Relaxed structures from a DFT study of Co at the Σ3 (111)[1-10] symmetric tilt grain boundary in bcc W

They can include metastable forms and reference structures, such as a clean host or a free molecule. Learned potentials proposed many of the starting structures, and made any amorphous part.

A bicrystal and its third vector (CoW120), relaxed in r2SCAN:
121
Lattice="8.9633 0 0 4.4816 7.7624 0 0 0 28.3242" pbc="T T T"
W 0 0.001 0
W 4.482 0.001 0
W 6.723 3.882 0
W 11.203 3.882 0
W 4.482 2.588 1.245
W 8.963 2.588 1.246
W 6.722 6.47 1.246
W 11.204 6.47 1.246
W 2.241 1.294 2.006
W 6.722 1.294 2.006
W 4.482 5.176 2.005
W 8.963 5.175 2.007
W 0 0 2.906
W 4.481 0 2.907
W 2.241 3.881 2.907
W 6.723 3.881 2.907
W 4.482 2.587 3.861
W 8.963 2.587 3.866
W 6.723 6.468 3.866
W 11.204 6.468 3.866
W 2.239 1.292 4.753
W 6.724 1.292 4.753
W 4.482 5.176 4.753
W 8.963 5.174 4.754
W 4.482 -0.001 5.664
W 2.242 3.879 5.664
W 6.722 3.879 5.664
W 4.482 7.761 5.665
W 4.482 2.585 6.59
W 8.964 2.587 6.597
W 6.724 6.465 6.597
W 11.203 6.465 6.597
W 2.235 1.287 7.503
W 6.729 1.287 7.503
W 4.482 5.179 7.503
W 8.963 5.171 7.506
W 6.729 3.881 8.426
W 11.198 3.881 8.426
W 4.482 7.758 8.429
W 8.963 7.751 8.426
W 4.482 2.583 9.292
W 8.964 2.582 9.353
W 6.722 6.464 9.353
W 11.205 6.464 9.353
W 2.229 1.281 10.237
W 6.735 1.281 10.236
W 4.482 5.183 10.237
W 8.964 5.17 10.251
W 6.733 3.881 11.177
W 11.195 3.881 11.177
W 8.964 7.745 11.177
W 4.482 7.757 11.215
W 4.482 2.581 11.906
W 8.964 2.58 12.126
W 6.721 6.464 12.126
W 11.207 6.463 12.126
W 2.249 1.292 12.894
W 6.716 1.292 12.894
W 4.483 5.16 12.894
W 8.964 5.17 12.904
Co 4.482 2.581 14.162
W 6.727 3.879 14.162
W 11.2 3.879 14.162
W 4.482 7.757 14.162
W 8.963 7.751 14.162
W 2.247 1.292 15.43
W 6.714 1.292 15.43
W 4.48 5.16 15.43
W 8.962 5.17 15.42
W 8.963 2.58 16.198
W 6.72 6.463 16.198
W 11.206 6.464 16.198
W 4.481 2.581 16.418
W 6.731 3.881 17.147
W 11.194 3.881 17.147
W 8.963 7.745 17.147
W 4.481 7.757 17.109
W 2.228 1.281 18.088
W 6.734 1.281 18.087
W 4.481 5.183 18.088
W 8.963 5.17 18.072
W 4.481 2.583 19.032
W 8.963 2.582 18.971
W 6.721 6.464 18.971
W 11.204 6.464 18.971
W 6.728 3.881 19.898
W 11.197 3.881 19.898
W 4.481 7.758 19.895
W 8.963 7.751 19.898
W 2.234 1.287 20.821
W 6.728 1.287 20.821
W 4.481 5.179 20.821
W 8.963 5.171 20.818
W 4.481 2.585 21.734
W 8.963 2.587 21.727
W 6.723 6.465 21.727
W 11.202 6.465 21.727
W 4.481 -0.001 22.66
W 2.241 3.879 22.66
W 6.721 3.879 22.66
W 4.481 7.761 22.659
W 2.239 1.292 23.571
W 6.724 1.292 23.571
W 4.481 5.175 23.571
W 8.963 5.174 23.57
W 4.481 2.587 24.464
W 8.963 2.587 24.458
W 6.723 6.468 24.458
W 11.204 6.468 24.458
W 0 0 25.418
W 4.481 0 25.417
W 2.241 3.881 25.417
W 6.722 3.881 25.417
W 2.241 1.294 26.318
W 6.722 1.294 26.318
W 4.482 5.176 26.319
W 8.963 5.175 26.317
W 4.482 2.588 27.079
W 8.963 2.588 27.078
W 6.722 6.47 27.078
W 11.204 6.47 27.078

A bicrystal and its third vector (CoW60), relaxed in r2SCAN:
61
Lattice="4.4816 0 -0.0002 0 7.7624 0.0002 -0.0014 0.0009 28.4453" pbc="T T T"
W 0.001 0.001 0
W 2.241 3.883 0.001
W 0 2.591 1.246
W 2.241 6.471 1.247
W 2.241 1.296 2.004
W 0 5.178 2.006
W 0 0.003 2.91
W 2.241 3.884 2.911
W 0 2.591 3.862
W 2.241 6.471 3.867
W 2.241 1.295 4.755
W 0 5.179 4.757
W 0 0.004 5.666
W 2.241 3.882 5.665
W 0 2.592 6.595
W 2.241 6.471 6.602
W 2.241 1.29 7.507
W 0 5.184 7.509
W 2.241 3.891 8.425
W 0 7.76 8.428
W 0 2.592 9.311
W 2.241 6.471 9.363
W 2.241 1.282 10.244
W 0 5.193 10.261
W 2.241 3.889 11.167
W 0 7.755 11.199
W 0 2.589 11.952
W 2.241 6.471 12.167
W 2.24 1.298 12.936
W 0 5.17 12.94
Co -0.001 2.609 14.223
W 2.24 3.87 14.223
W -0.001 7.749 14.224
W 2.24 1.296 15.51
W 4.48 5.168 15.507
W 2.239 6.468 16.28
W 4.48 2.586 16.494
W 4.48 7.752 17.247
W 2.239 3.886 17.279
W 2.239 1.279 18.203
W 4.48 5.19 18.185
W 4.48 2.589 19.136
W 2.239 6.467 19.084
W 2.239 3.888 20.021
W 4.48 7.757 20.019
W 2.239 1.287 20.94
W 4.48 5.181 20.938
W 2.239 6.468 21.845
W 4.48 2.588 21.851
W 4.48 0.001 22.779
W 2.239 3.879 22.781
W 2.239 1.293 23.691
W 4.48 5.177 23.69
W 4.48 2.588 24.584
W 2.239 6.468 24.58
W -0.002 0 25.535
W 2.239 3.882 25.536
W 2.239 1.294 26.442
W -0.002 5.176 26.441
W -0.001 2.589 27.2
W 2.239 6.47 27.2

A bicrystal and its third vector (CoW30), relaxed in r2SCAN:
31
Lattice="4.4816 0 -0.0006 2.2408 3.8812 0.0002 -0.0036 0.0035 28.6458" pbc="T T T"
W 4.479 0.002 0
W 4.476 2.592 1.247
W 2.236 1.298 2.003
W 4.477 0.004 2.912
W 4.477 2.591 3.862
W 2.237 1.297 4.756
W 4.478 0.003 5.665
W 4.478 2.59 6.599
W 2.238 1.295 7.51
W 4.479 0.001 8.422
W 4.479 2.588 9.333
W 2.239 1.294 10.261
W 2.239 3.882 11.176
W 4.48 2.588 12.03
W 2.239 1.294 12.997
W -0.002 0.001 14.323
Co 4.478 2.589 14.324
W 2.238 1.296 15.651
W 4.479 2.59 16.618
W 4.478 0.003 17.471
W 2.237 1.297 18.387
W 4.477 2.591 19.314
W 4.476 0.005 20.224
W 2.235 1.299 21.138
W 4.475 2.593 22.049
W 4.475 0.006 22.982
W 2.234 1.3 23.892
W 4.474 2.594 24.785
W 4.475 0.007 25.734
W 2.233 1.301 26.644
W 4.474 2.594 27.401
